Relaxed surfaces of Ba2SnO4 (I4/mmm)

Miller indices refer to the conventional cell with roughly a = 4.1 Å, c = 13.3 Å. A slab's termination, or an adsorbate's site, needn't be the most stable one. Unless it was free, the lattice is the bulk crystal's, which may come from another functional.

A (100) slab (10 Ba, 20 O and 5 Sn atoms), relaxed in r2SCAN+rVV10:
35
Lattice="4.1405 0 0 0 13.2725 0 0 0 24.081" pbc="T T F"
O 2.07 6.636 7.842
O 2.07 0 7.925
Sn 0 0 7.966
O 0 2.044 8.03
Ba 0 4.628 8.014
Ba 0 8.644 8.014
O 0 11.228 8.03
Ba 2.07 1.904 9.948
O 2.07 4.564 9.901
Sn 2.07 6.636 9.911
O 2.07 8.709 9.901
Ba 2.07 11.368 9.948
O 0 0 10.005
O 0 6.636 9.973
Sn 0 0 12.04
O 2.07 0 12.04
O 0 2.087 12.04
Ba 0 4.683 12.04
O 2.07 6.636 12.04
Ba 0 8.59 12.04
O 0 11.186 12.04
O 0 0 14.076
Ba 2.07 1.904 14.133
O 0 6.636 14.108
Ba 2.07 11.368 14.133
O 2.07 4.564 14.179
Sn 2.07 6.636 14.17
O 2.07 8.709 14.179
Sn 0 0 16.115
O 0 2.044 16.051
Ba 0 4.628 16.067
Ba 0 8.644 16.067
O 0 11.228 16.051
O 2.07 0 16.156
O 2.07 6.636 16.239

A (100) slab (16 Ba, 32 O and 8 Sn atoms), relaxed in r2SCAN+rVV10 with the first 14 atoms held:
56
Lattice="4.1405 0 0 0 13.2725 0 0 0 30.2917" pbc="T T F"
O 0 0 14.111
Ba 2.07 1.944 14.111
O 2.07 4.571 14.111
O 0 6.636 14.111
Sn 2.07 6.636 14.111
O 2.07 8.702 14.111
Ba 2.07 11.329 14.111
Sn 0 0 16.181
O 2.07 0 16.181
O 0 2.066 16.181
Ba 0 4.693 16.181
O 2.07 6.636 16.181
Ba 0 8.58 16.181
O 0 11.207 16.181
O 2.07 6.636 7.819
Sn 0 0 7.993
O 2.07 0 7.954
Ba 0 4.634 8.004
Ba 0 8.639 8.004
O 0 2.039 8.056
O 0 11.233 8.056
O 2.07 4.558 9.871
O 0 6.636 9.948
Sn 2.07 6.636 9.888
O 2.07 8.714 9.871
O 0 0 10.037
Ba 2.07 1.912 9.956
Ba 2.07 11.36 9.956
O 2.07 6.636 11.996
Sn 0 0 12.068
O 2.07 0 12.075
O 0 2.081 12.094
Ba 0 4.692 12.056
Ba 0 8.581 12.056
O 0 11.192 12.094
Ba 2.07 1.945 18.236
O 2.07 4.556 18.198
O 0 6.636 18.217
Sn 2.07 6.636 18.223
O 2.07 8.717 18.198
Ba 2.07 11.328 18.236
O 0 0 18.295
O 2.07 0 20.343
Ba 0 4.724 20.336
O 2.07 6.636 20.255
Ba 0 8.548 20.336
Sn 0 0 20.404
O 0 2.078 20.421
O 0 11.194 20.421
O 2.07 4.597 22.236
O 2.07 8.675 22.236
Ba 2.07 2.003 22.287
O 0 6.636 22.337
Sn 2.07 6.636 22.299
Ba 2.07 11.27 22.287
O 0 0 22.473
